Relaxed structures from a DFT study of these cases:
- tetrakis(ethylmethylamido)hafnium adsorbed on a full inhibitor layer of aniline (bound by aniline + OH* → C6H6N* + H2O; 4.2 per nm²) on amorphous HfO2 with 6.7 OH per nm²
- the reaction Hf(NEtMe)4 → HfC12H32N4(H)* (in which the surface's O-H bond parts, with what it took from the surface in brackets; Hf(NEtMe)4 = tetrakis(ethylmethylamido)hafnium) at a full inhibitor layer of aniline (bound by aniline + OH* → C6H6N* + H2O; 4.2 per nm²) on amorphous HfO2 with 6.7 OH per nm²
- the reaction O-H* + Hf(NEtMe)4 → O-Hf(NEtMe)3* + HNEtMe (Hf(NEtMe)4 = tetrakis(ethylmethylamido)hafnium) at a full inhibitor layer of aniline (bound by aniline + OH* → C6H6N* + H2O; 4.2 per nm²) on amorphous HfO2 with 6.7 OH per nm²
- the reaction [C6H5N]H* + Hf(NEtMe)4 → [C6H5N]Hf(NEtMe)3* + HNEtMe (Hf(NEtMe)4 = tetrakis(ethylmethylamido)hafnium) at a full inhibitor layer of aniline (bound by aniline + OH* → C6H6N* + H2O; 4.2 per nm²) on amorphous HfO2 with 6.7 OH per nm²
- tetrakis(ethylmethylamido)hafnium adsorbed on a full inhibitor layer of aniline (bound by aniline + OH* → C6H6N* + H2O; 4.2 per nm²), less one molecule per cell, on amorphous HfO2 with 6.7 OH per nm²
- the reaction Hf(NEtMe)4 → HfC12H32N4(H)* (in which the surface's O-H bond parts, with what it took from the surface in brackets; Hf(NEtMe)4 = tetrakis(ethylmethylamido)hafnium) at a full inhibitor layer of aniline (bound by aniline + OH* → C6H6N* + H2O; 4.2 per nm²), less one molecule per cell, on amorphous HfO2 with 6.7 OH per nm²
- the reaction [C6H5N]H* + Hf(NEtMe)4 → [C6H5N]Hf(NEtMe)3* + HNEtMe (Hf(NEtMe)4 = tetrakis(ethylmethylamido)hafnium) at a full inhibitor layer of aniline (bound by aniline + OH* → C6H6N* + H2O; 4.2 per nm²), less one molecule per cell, on amorphous HfO2 with 6.7 OH per nm²
- the reaction O-H* + Hf(NEtMe)4 → O-Hf(NEtMe)3* + HNEtMe (Hf(NEtMe)4 = tetrakis(ethylmethylamido)hafnium) at a full inhibitor layer of aniline (bound by aniline + OH* → C6H6N* + H2O; 4.2 per nm²), less one molecule per cell, on amorphous HfO2 with 6.7 OH per nm²

They can include metastable forms and reference structures, such as a clean host or a free molecule. Learned potentials proposed many of the starting structures, and made any amorphous part.

A slab (C39H62Hf29N8O58), relaxed in r2SCAN+rVV10 with the first 49 atoms held:
196
Lattice="11.0452 0 0 -0.3012 10.8186 0 0 0 35" pbc="T T F"
H 3.936 6.808 6
O 4.147 7.473 6.655
H 0.503 1.544 7.021
H 2.618 3.776 7.005
O 1.034 0.885 7.479
O 1.971 3.436 7.627
H 6.892 8.544 7.691
O 1.544 9.102 7.869
O 9.528 8.735 8.066
Hf 3.057 7.979 8.209
H 4.377 10.627 8.22
O 2.018 6.307 8.3
O 4.565 9.685 8.311
O 6.901 8.257 8.61
Hf -0.088 9.996 8.559
O 10.165 4.413 8.75
Hf 2.333 1.742 8.914
O 4.261 1.958 8.916
Hf 1.026 4.792 8.981
H 6.879 6.044 8.958
O 9.872 0.572 9.287
O 6.962 5.309 9.578
O 7.571 2.533 9.751
Hf 8.725 8.243 9.782
O 1.72 0.124 9.932
Hf 5.617 9.168 10.042
O 1.548 3.061 10.13
Hf 8.717 4.309 10.109
O 3.958 7.954 10.117
Hf 5.618 2.347 10.356
O 9.403 6.454 10.389
O 10.53 9.066 10.431
O 5.564 0.263 10.567
Hf 8.797 1.012 10.78
O 7.66 9.826 10.836
O 0.983 5.385 10.872
O 5.046 4.194 10.951
O 6.887 7.56 10.973
O 9.74 2.813 11.216
Hf 6.206 5.764 11.69
O 1.466 8.172 11.661
Hf 0.733 10.249 11.7
Hf -0.152 6.857 11.828
Hf 0.517 3.438 11.92
O 7.726 4.499 11.956
O 4.279 2.079 12.061
O 6.846 1.814 12.203
Hf 3.387 7.977 12.179
O 5.192 9.052 12.168
O 9.969 0.197 12.261
O 1.013 1.502 12.365
O 4.177 6.13 12.355
O 10.278 5.041 12.582
O 2.776 10.172 12.567
Hf 5.17 0.304 12.654
Hf 4.041 3.944 12.802
O 9.395 8.102 12.794
Hf 7.378 8.698 12.754
O 2.067 4.104 13.175
O 6.723 6.9 13.483
O 6.712 10.465 13.493
Hf 7.446 3.169 13.568
O 5.783 4.352 13.624
O 0.421 9.916 13.725
O 0.363 6.874 13.932
Hf 10.767 1.079 13.998
O -0.051 3.16 14.189
O 8.837 1.774 14.302
O 2.998 8.06 14.27
O 4.449 0.022 14.551
Hf 10.221 5.166 14.563
O 3.833 2.792 14.686
O 8.257 4.76 14.765
Hf 10.141 8.607 14.753
Hf 2.21 10.073 14.766
O 6.444 1.879 14.897
O 7.922 8.754 14.87
O 1.554 1.219 15.115
Hf 1.882 3.352 15.104
Hf 7.885 0.172 15.167
H 5.545 4.986 15.226
Hf 7.427 6.684 15.371
Hf 1.915 6.791 15.413
O 9.601 10.538 15.38
O 3.191 5.161 15.465
O 9.444 6.839 15.63
O 0.739 5.008 15.792
O 0.949 8.627 15.846
Hf 4.792 1.535 15.869
O 5.758 5.419 16.1
H 7.436 3.703 16.313
O 6.487 0.134 16.684
N 3.152 10.692 16.806
H 9.804 3.488 16.921
H 3.978 10.097 16.908
O 2.693 3.263 17.137
C 7.699 3.237 17.24
N 6.65 7.577 17.152
Hf 4.116 4.851 17.313
H 5.692 7.299 17.327
H 0.907 0.423 17.524
N 2.859 6.856 17.46
H 3.449 7.683 17.545
H 9.124 8.531 17.505
H 6.279 10.396 17.471
N 5.329 2.858 17.642
C 9.032 3.122 17.594
H 2.361 2.703 17.851
H 0.919 5.093 17.926
C 2.967 0.145 18.094
C 6.679 2.786 18.076
C 7.072 8.396 18.162
C 1.614 0.411 18.347
C 8.402 8.845 18.251
H 4.757 2.548 18.429
C 1.834 6.968 18.446
C 0.864 5.969 18.555
C 9.388 2.584 18.823
H 8.015 5.102 19.034
H 4.612 10.784 18.991
H 10.428 2.548 19.125
C 3.859 0.136 19.179
H 5.166 8.415 19.174
C 6.195 8.769 19.203
C 7.041 2.23 19.306
H 6.585 6.064 19.342
C 1.764 8.051 19.317
H 2.535 8.809 19.287
N 4.101 4.919 19.43
C 8.836 9.556 19.355
H 9.88 9.829 19.402
H 10.157 5.276 19.537
C -0.165 6.077 19.474
C 1.181 0.553 19.662
C 8.379 2.142 19.67
H 0.129 0.727 19.849
H 2.452 2.794 19.758
C 7.53 5.724 19.794
H 6.278 1.856 19.979
H 8.134 6.626 19.953
C 3.005 4.809 20.289
C 10.806 7.17 20.323
C 0.744 8.142 20.251
C 6.646 9.472 20.31
C 2.226 3.634 20.401
C 7.977 9.855 20.407
C 3.406 0.239 20.482
H 8.63 1.733 20.64
C 2.056 0.434 20.734
H 0.728 8.976 20.939
H 9.131 4.045 21.047
N 7.272 4.998 21.023
H 10.008 7.259 21.049
H 3.226 6.778 21.12
H 5.95 9.686 21.113
H 4.6 2.521 21.191
C 2.715 5.824 21.23
H 4.11 0.159 21.299
Hf 5.306 5.188 21.349
H 8.338 10.368 21.29
H 0.665 2.586 21.412
C 1.242 3.502 21.365
C 8.474 4.611 21.718
H 1.695 0.508 21.752
H 9.047 5.513 21.993
H 7.501 7.277 22.106
H 3.411 8.698 22.084
C 1.738 5.677 22.207
C 4.623 2.513 22.287
C 0.995 4.514 22.289
N 5.476 6.866 22.542
H 5.362 1.751 22.584
H 3.628 2.17 22.607
H 7.63 2.897 22.722
N 4.932 3.828 22.794
H 1.537 6.501 22.884
C 6.765 7.449 22.889
C 8.2 3.796 22.964
H 0.223 4.403 23.039
H 6.697 8.536 23.031
H 4.667 9.498 23.037
C 3.884 8.737 23.068
H 9.138 3.497 23.438
H 3.634 6.655 23.526
C 4.451 7.373 23.452
H 7.616 4.369 23.686
H 7.156 7.029 23.83
H 3.135 9.067 23.793
C 4.679 3.977 24.217
H 3.59 3.958 24.4
H 5.032 4.965 24.518
H 4.877 7.439 24.465
H 4.929 1.922 24.906
H 6.411 2.883 24.956
C 5.331 2.918 25.103
H 5.136 3.146 26.153

A slab (C36H66Hf29N8O59), relaxed in r2SCAN+rVV10 with the first 49 atoms held:
198
Lattice="11.0452 0 0 -0.3012 10.8186 0 0 0 35" pbc="T T F"
H 3.936 6.808 6
O 4.147 7.473 6.655
H 0.503 1.544 7.021
H 2.618 3.776 7.005
O 1.034 0.885 7.479
O 1.971 3.436 7.627
H 6.892 8.544 7.691
O 1.544 9.102 7.87
O 9.528 8.735 8.066
Hf 3.057 7.979 8.209
H 4.377 10.627 8.22
O 2.018 6.307 8.3
O 4.565 9.685 8.311
O 6.901 8.257 8.61
Hf -0.088 9.996 8.559
O 10.165 4.413 8.75
Hf 2.333 1.742 8.914
O 4.261 1.958 8.916
Hf 1.026 4.792 8.981
H 6.879 6.044 8.958
O 9.872 0.572 9.287
O 6.962 5.309 9.578
O 7.571 2.533 9.751
Hf 8.725 8.243 9.782
O 1.72 0.124 9.932
Hf 5.617 9.168 10.042
O 1.548 3.061 10.13
Hf 8.717 4.309 10.109
O 3.958 7.954 10.117
Hf 5.618 2.347 10.356
O 9.403 6.454 10.389
O 10.53 9.066 10.431
O 5.564 0.263 10.567
Hf 8.797 1.012 10.78
O 7.66 9.826 10.836
O 0.983 5.385 10.872
O 5.046 4.194 10.951
O 6.887 7.56 10.973
O 9.74 2.813 11.216
Hf 6.206 5.764 11.69
O 1.466 8.172 11.661
Hf 0.733 10.249 11.7
Hf -0.152 6.857 11.828
Hf 0.517 3.438 11.92
O 7.726 4.499 11.956
O 4.279 2.079 12.061
O 6.846 1.814 12.203
Hf 3.387 7.977 12.179
O 5.192 9.052 12.168
O 9.966 0.188 12.264
O 1.001 1.495 12.353
O 4.177 6.126 12.353
Hf 5.158 0.298 12.645
O 10.283 5.038 12.593
O 2.789 10.193 12.553
Hf 4.043 3.952 12.817
O 9.396 8.111 12.801
Hf 7.371 8.69 12.762
O 2.068 4.031 13.149
O 6.746 6.887 13.479
O 6.701 10.461 13.514
Hf 7.482 3.154 13.569
O 5.808 4.335 13.609
O 0.437 9.911 13.729
O 0.383 6.872 13.907
Hf 10.779 1.071 13.989
O -0.049 3.156 14.21
O 2.985 8.112 14.242
O 8.852 1.753 14.302
O 4.46 0.047 14.558
Hf 10.241 5.149 14.578
Hf 10.139 8.617 14.75
O 3.868 2.821 14.795
O 8.291 4.7 14.827
Hf 2.232 10.094 14.769
O 7.918 8.745 14.894
O 6.495 1.914 14.953
H 5.719 4.937 14.987
O 1.581 1.227 15.078
Hf 1.873 3.361 15.104
Hf 7.896 0.159 15.177
O 3.182 5.218 15.183
Hf 7.473 6.656 15.388
Hf 1.892 6.832 15.368
O 9.615 10.538 15.374
O 9.489 6.827 15.597
O 0.75 5.04 15.832
Hf 4.848 1.506 15.916
O 5.829 5.375 15.908
O 0.947 8.626 15.867
O 6.519 0.173 16.721
H 7.621 3.451 16.684
N 3.135 10.676 16.841
Hf 4.15 4.916 16.968
H 3.892 10.014 17.027
O 2.612 3.426 17.126
O 3.052 6.763 17.13
H 0.909 0.637 17.235
N 6.909 7.356 17.302
H 9.41 8.229 17.435
H 6.284 10.427 17.513
N 5.175 2.922 17.665
H 6.032 7.001 17.672
C 7.605 3.283 17.752
H 2.146 3.111 17.91
H 3.088 7.341 17.899
H 9.704 3.64 17.98
C 2.841 0.21 18.071
C 1.512 0.65 18.134
C 7.375 8.368 18.109
C 8.715 8.786 18.051
H 4.46 2.637 18.338
C 6.394 2.983 18.386
C 8.776 3.396 18.491
H 10.232 10.068 18.792
N 4.634 5.489 18.934
C 9.184 9.809 18.855
C 6.536 9.035 19.03
H 5.505 8.709 19.13
H 5.436 4.903 19.168
H 4.32 10.681 19.23
C 3.59 0.201 19.259
C 0.972 1.086 19.339
H 10.987 1.426 19.362
H 2.498 7.107 19.503
H 0.985 3.646 19.65
H 1.798 5.215 19.71
C 6.393 2.809 19.777
C 7.022 10.054 19.842
C 8.348 10.461 19.755
C 8.767 3.221 19.871
H 0.062 5.114 19.987
C 4.505 6.408 19.962
C 3.378 7.236 20.122
C 1.014 4.612 20.182
H 9.974 7.444 20.242
H 5.456 2.588 20.282
H 9.023 0.44 20.384
C 3.034 0.619 20.46
C 1.72 1.066 20.51
C 7.567 2.932 20.507
H 9.678 3.304 20.454
H 6.352 10.534 20.548
H 9.179 5.91 20.618
H 6.407 5.898 20.824
C 5.531 6.533 20.92
H 2.979 3.402 21.021
C 9.376 6.919 20.998
H 8.406 7.434 21.047
C 3.315 8.169 21.15
H 2.432 8.791 21.23
H 3.636 0.592 21.363
H 1.285 1.412 21.438
H 10.47 9.453 21.423
H 7.546 2.805 21.582
N 1.251 4.427 21.604
C 2.643 4.049 21.844
H 3.293 4.936 21.809
C 5.453 7.455 21.948
C 4.349 8.297 22.067
N 10.012 6.868 22.305
C 10.707 9.271 22.473
H 0.729 9.053 22.551
H 9.28 1.723 22.739
H 6.269 7.528 22.658
H 10.966 2.224 22.938
H 4.289 9.022 22.87
Hf -0.111 5.175 22.962
H 7.579 5.554 22.992
C 9.885 8.116 23.04
H 10.507 10.195 23.023
H 8.823 8.415 23.061
H 2.324 2.373 23.189
C 2.869 3.32 23.159
H 1.875 6.821 23.157
H 3.932 3.104 23.289
C 9.966 2.317 23.367
N 9.563 3.711 23.44
H 7.553 3.117 23.584
H 2.54 3.92 24.01
C 7.672 5.211 24.024
C 8.259 3.814 24.068
H 10.182 7.942 24.08
C 1.892 6.655 24.245
H 9.98 1.84 24.36
H 6.682 5.223 24.484
H 2.905 6.297 24.485
N 0.865 5.707 24.648
H 8.302 5.931 24.554
H 1.758 7.639 24.718
H 8.323 3.47 25.115
H -0.087 3.507 25.964
C 0.907 5.423 26.063
H 9.878 4.865 26.282
H 1.897 5.014 26.331
C 10.868 4.456 26.495
H 0.811 6.363 26.632
H -0.111 4.261 27.567

A slab (C36H66Hf29N8O59), relaxed in r2SCAN+rVV10 with the first 49 atoms held:
198
Lattice="11.0452 0 0 -0.3012 10.8186 0 0 0 35" pbc="T T F"
H 3.936 6.808 6
O 4.147 7.473 6.655
H 0.503 1.544 7.021
H 2.618 3.776 7.005
O 1.034 0.885 7.479
O 1.971 3.436 7.627
H 6.892 8.544 7.691
O 1.544 9.102 7.87
O 9.528 8.735 8.066
Hf 3.057 7.979 8.209
H 4.377 10.627 8.22
O 2.018 6.307 8.3
O 4.565 9.685 8.311
O 6.901 8.257 8.61
Hf -0.088 9.996 8.559
O 10.165 4.413 8.75
Hf 2.333 1.742 8.914
O 4.261 1.958 8.916
Hf 1.026 4.792 8.981
H 6.879 6.044 8.958
O 9.872 0.572 9.287
O 6.962 5.309 9.578
O 7.571 2.533 9.751
Hf 8.725 8.243 9.782
O 1.72 0.124 9.932
Hf 5.617 9.168 10.042
O 1.548 3.061 10.13
Hf 8.717 4.309 10.109
O 3.958 7.954 10.117
Hf 5.618 2.347 10.356
O 9.403 6.454 10.389
O 10.53 9.066 10.431
O 5.564 0.263 10.567
Hf 8.797 1.012 10.78
O 7.66 9.826 10.836
O 0.983 5.385 10.872
O 5.046 4.194 10.951
O 6.887 7.56 10.973
O 9.74 2.813 11.216
Hf 6.206 5.764 11.69
O 1.466 8.172 11.661
Hf 0.733 10.249 11.7
Hf -0.152 6.857 11.828
Hf 0.517 3.438 11.92
O 7.726 4.499 11.956
O 4.279 2.079 12.061
O 6.846 1.814 12.203
Hf 3.387 7.977 12.179
O 5.192 9.052 12.168
O 9.968 0.187 12.261
O 1.002 1.495 12.349
O 4.178 6.127 12.354
Hf 5.157 0.296 12.644
O 10.282 5.039 12.59
O 2.789 10.19 12.552
Hf 4.044 3.953 12.815
O 9.396 8.11 12.8
Hf 7.371 8.689 12.762
O 2.07 4.033 13.148
O 6.747 6.885 13.477
O 6.701 10.461 13.513
Hf 7.484 3.154 13.568
O 5.809 4.336 13.607
O 0.438 9.911 13.728
O 0.386 6.874 13.91
Hf 10.778 1.072 13.984
O -0.05 3.158 14.204
O 2.981 8.11 14.249
O 8.854 1.754 14.298
O 4.455 0.038 14.559
Hf 10.24 5.15 14.574
Hf 10.137 8.616 14.75
O 3.87 2.824 14.794
O 8.292 4.697 14.833
Hf 2.227 10.088 14.77
O 7.917 8.742 14.892
O 6.499 1.919 14.954
H 5.719 4.931 14.983
O 1.58 1.234 15.07
Hf 1.873 3.365 15.1
Hf 7.899 0.157 15.176
O 3.183 5.226 15.189
Hf 7.475 6.648 15.388
Hf 1.887 6.831 15.386
O 9.616 10.538 15.366
O 9.49 6.826 15.595
O 0.747 5.042 15.823
Hf 4.851 1.498 15.905
O 5.829 5.364 15.908
O 0.946 8.63 15.871
O 6.507 0.166 16.701
H 7.606 3.482 16.759
N 3.112 10.691 16.859
Hf 4.151 4.9 16.97
O 2.578 3.463 17.134
H 3.847 10.006 17.052
H 0.987 0.94 17.19
O 3.004 6.715 17.185
N 6.937 7.338 17.311
H 9.422 8.279 17.422
H 6.264 10.423 17.496
N 5.145 2.873 17.669
H 6.067 6.975 17.69
C 7.557 3.326 17.829
H 2.229 2.937 17.866
H 2.998 7.247 17.988
C 8.707 8.841 18.011
C 2.789 0.191 18.082
C 1.527 0.805 18.119
H 9.604 3.87 18.142
C 7.38 8.385 18.085
H 4.421 2.597 18.333
C 6.343 2.96 18.42
C 8.68 3.552 18.618
C 9.134 9.931 18.749
H 10.166 10.24 18.657
N 4.75 5.466 18.902
C 6.522 9.06 18.982
H 5.619 4.952 19.054
H 5.507 8.695 19.098
C 0.96 1.199 19.328
H -0.021 1.665 19.322
H 4.107 10.3 19.311
C 3.133 10.779 19.308
C 8.274 10.598 19.615
H 2.496 6.683 19.703
C 6.969 10.136 19.74
C 6.3 2.787 19.809
H 0.254 7.397 19.831
H 9.853 6.385 19.852
C 8.623 3.412 20.002
C 4.612 6.344 19.962
H 0.407 5.655 20.07
H 8.914 0.632 20.188
C 3.388 6.971 20.248
H 5.36 2.509 20.279
C 10.84 6.526 20.323
H 6.283 10.623 20.426
C 2.848 0.327 20.51
C 1.606 0.953 20.532
C 7.425 3.016 20.587
H 9.491 3.618 20.621
H 6.655 6.136 20.611
H 2.868 4.419 20.823
C 5.703 6.622 20.809
H -0.219 9.313 20.867
H 1.233 3.914 21.294
C 3.277 7.871 21.3
H 3.369 0.115 21.437
H 1.142 1.226 21.471
H 8.926 7.754 21.52
H 2.311 8.326 21.493
H 7.353 2.899 21.661
C 2.272 4.01 21.653
H 2.62 2.986 21.842
N 10.722 6.679 21.76
C 5.581 7.515 21.858
C 10.504 9.171 21.899
C 9.858 7.805 22.109
C 4.372 8.165 22.103
H 9.795 9.971 22.126
H 8.436 5.265 22.453
H 6.445 7.717 22.483
H 0.329 9.29 22.548
H 4.408 5.109 22.692
N 2.343 4.816 22.855
H 4.281 8.864 22.926
H 8.648 2.866 23.248
H 9.566 7.716 23.162
Hf 0.491 5.531 23.267
H 10.74 1.779 23.384
C 3.669 4.77 23.433
C 8.234 4.97 23.486
H 7.157 4.816 23.591
H 3.925 3.718 23.659
N 10.436 3.853 23.715
H 1.127 2.679 23.929
C 9 3.715 23.859
C 0.044 2.596 24.037
H 1.662 8.034 23.989
H 8.514 5.803 24.137
H 3.652 6.66 24.468
C 3.8 5.603 24.691
H 8.759 3.439 24.9
C 1.146 7.9 24.948
N 0.473 6.615 24.98
H 10.878 2.283 25.072
H 4.798 5.487 25.119
H 0.461 8.751 25.064
H 3.064 5.305 25.442
H 1.912 7.972 25.735
H 9.057 7.27 26.016
H 10.576 5.259 26.224
C -0.079 6.279 26.28
C 9.86 7.218 26.755
H 10.231 8.23 26.923
H 0.726 6.27 27.036
H 9.436 6.862 27.696

A slab (C36H66Hf29N8O59), relaxed in r2SCAN+rVV10 with the first 49 atoms held:
198
Lattice="11.0452 0 0 -0.3012 10.8186 0 0 0 35" pbc="T T F"
H 3.936 6.808 6
O 4.147 7.473 6.655
H 0.503 1.544 7.021
H 2.618 3.776 7.005
O 1.034 0.885 7.479
O 1.971 3.436 7.627
H 6.892 8.544 7.691
O 1.544 9.102 7.87
O 9.528 8.735 8.066
Hf 3.057 7.979 8.209
H 4.377 10.627 8.22
O 2.018 6.307 8.3
O 4.565 9.685 8.311
O 6.901 8.257 8.61
Hf -0.088 9.996 8.559
O 10.165 4.413 8.75
Hf 2.333 1.742 8.914
O 4.261 1.958 8.916
Hf 1.026 4.792 8.981
H 6.879 6.044 8.958
O 9.872 0.572 9.287
O 6.962 5.309 9.578
O 7.571 2.533 9.751
Hf 8.725 8.243 9.782
O 1.72 0.124 9.932
Hf 5.617 9.168 10.042
O 1.548 3.061 10.13
Hf 8.717 4.309 10.109
O 3.958 7.954 10.117
Hf 5.618 2.347 10.356
O 9.403 6.454 10.389
O 10.53 9.066 10.431
O 5.564 0.263 10.567
Hf 8.797 1.012 10.78
O 7.66 9.826 10.836
O 0.983 5.385 10.872
O 5.046 4.194 10.951
O 6.887 7.56 10.973
O 9.74 2.813 11.216
Hf 6.206 5.764 11.69
O 1.466 8.172 11.661
Hf 0.733 10.249 11.7
Hf -0.152 6.857 11.828
Hf 0.517 3.438 11.92
O 7.726 4.499 11.956
O 4.279 2.079 12.061
O 6.846 1.814 12.203
Hf 3.387 7.977 12.179
O 5.192 9.052 12.168
O 9.972 0.189 12.259
O 1.005 1.497 12.356
O 4.179 6.126 12.355
Hf 5.159 0.296 12.643
O 10.281 5.037 12.59
O 2.789 10.192 12.554
Hf 4.043 3.95 12.816
O 9.394 8.112 12.8
Hf 7.37 8.687 12.763
O 2.069 4.036 13.149
O 6.747 6.882 13.477
O 6.703 10.459 13.513
Hf 7.481 3.155 13.57
O 5.806 4.33 13.617
O 0.437 9.913 13.728
O 0.384 6.873 13.905
Hf 10.779 1.073 13.989
O -0.05 3.157 14.21
O 2.985 8.111 14.242
O 8.853 1.754 14.298
O 4.461 0.043 14.556
Hf 10.241 5.15 14.574
Hf 10.137 8.616 14.748
O 3.864 2.811 14.791
O 8.29 4.7 14.832
Hf 2.23 10.091 14.766
O 7.914 8.738 14.895
O 6.502 1.912 14.961
H 5.707 4.94 15.003
O 1.574 1.229 15.09
Hf 1.872 3.362 15.104
Hf 7.897 0.158 15.178
O 3.179 5.213 15.198
Hf 7.478 6.648 15.388
Hf 1.89 6.832 15.374
O 9.612 10.536 15.367
O 9.492 6.827 15.593
O 0.748 5.046 15.823
Hf 4.852 1.502 15.909
O 5.822 5.379 15.923
O 0.945 8.627 15.864
O 6.523 0.161 16.725
H 7.593 3.513 16.727
N 3.147 10.666 16.836
Hf 4.137 4.91 16.983
H 3.899 9.989 16.986
O 2.572 3.459 17.137
O 3.036 6.76 17.147
H 1.012 0.845 17.306
N 6.96 7.328 17.324
H 9.444 8.299 17.408
H 6.291 10.421 17.519
N 5.146 2.906 17.667
H 6.084 6.975 17.697
C 7.565 3.331 17.793
H 2.241 2.93 17.874
H 2.994 7.281 17.958
C 8.736 8.827 18.036
C 2.889 0.157 18.091
H 9.642 3.776 18.063
C 7.415 8.352 18.12
C 1.612 0.729 18.201
H 4.432 2.619 18.339
C 6.356 2.983 18.404
C 8.717 3.484 18.555
H 10.203 10.199 18.725
C 9.172 9.882 18.819
N 4.571 5.451 18.972
C 6.572 8.979 19.065
H 5.434 4.973 19.231
H 5.564 8.596 19.19
H 4.318 10.349 19.203
C 3.327 10.785 19.268
C 1.114 1.108 19.445
H 0.121 1.544 19.505
H 2.153 6.52 19.487
C 8.326 10.5 19.735
C 6.339 2.777 19.789
C 8.692 3.291 19.933
C 7.025 10.023 19.862
C 4.244 6.321 20.001
C 2.951 6.861 20.139
H 8.973 0.506 20.344
H 5.405 2.507 20.275
H 10.32 7.69 20.428
C 3.114 0.325 20.505
C 7.495 2.933 20.541
H 9.586 3.417 20.531
C 1.853 0.9 20.604
H 6.351 10.472 20.585
H 2.046 4.465 20.698
H 0.319 4.808 20.753
H 9.618 6.106 20.78
H 6.207 6.274 20.884
H 8.618 7.556 20.879
C 5.203 6.681 20.968
C 9.623 7.157 21.091
C 2.647 7.741 21.17
H 0.923 3.235 21.289
C 1.134 4.312 21.293
H 1.637 8.127 21.252
H 3.704 0.145 21.397
H 10.491 9.799 21.485
H 1.448 1.165 21.572
H 7.458 2.771 21.611
C 4.889 7.555 21.996
C 3.612 8.101 22.102
H 3.071 2.702 22.41
H 3.347 5.181 22.512
N 9.949 7.274 22.499
N 1.279 4.853 22.631
C 10.516 9.711 22.572
H 5.654 7.815 22.72
H 8.571 8.82 22.814
H 3.372 8.785 22.908
H 0.508 9.544 22.876
H 9.151 2.238 23.006
H 10.188 10.668 22.991
H 7.526 6.205 23.117
C 9.62 8.573 23.057
C 2.619 4.686 23.172
C 3.042 3.231 23.365
H 7.305 3.733 23.44
H 10.789 2.728 23.478
Hf 10.728 5.709 23.561
C 9.732 2.822 23.739
H 4.043 3.18 23.803
N 9.329 4.217 23.76
H 2.348 2.705 24.028
C 7.93 4.335 24.122
H 2.666 5.202 24.137
C 7.419 5.764 24.11
H 1.42 7.59 24.075
H 9.681 8.511 24.151
H 6.365 5.793 24.392
H 9.582 2.338 24.719
H 7.975 6.395 24.813
H 7.772 3.897 25.124
C 1.246 7.439 25.153
N 0.288 6.371 25.377
H 2.227 7.215 25.599
H 0.9 8.403 25.559
H 10.482 4.057 26.537
H 9.156 5.218 26.61
C 0.075 6.108 26.781
C 10.139 4.976 27.019
H 1.039 5.865 27.261
H 10.758 7.021 27.283
H 10.028 4.785 28.087
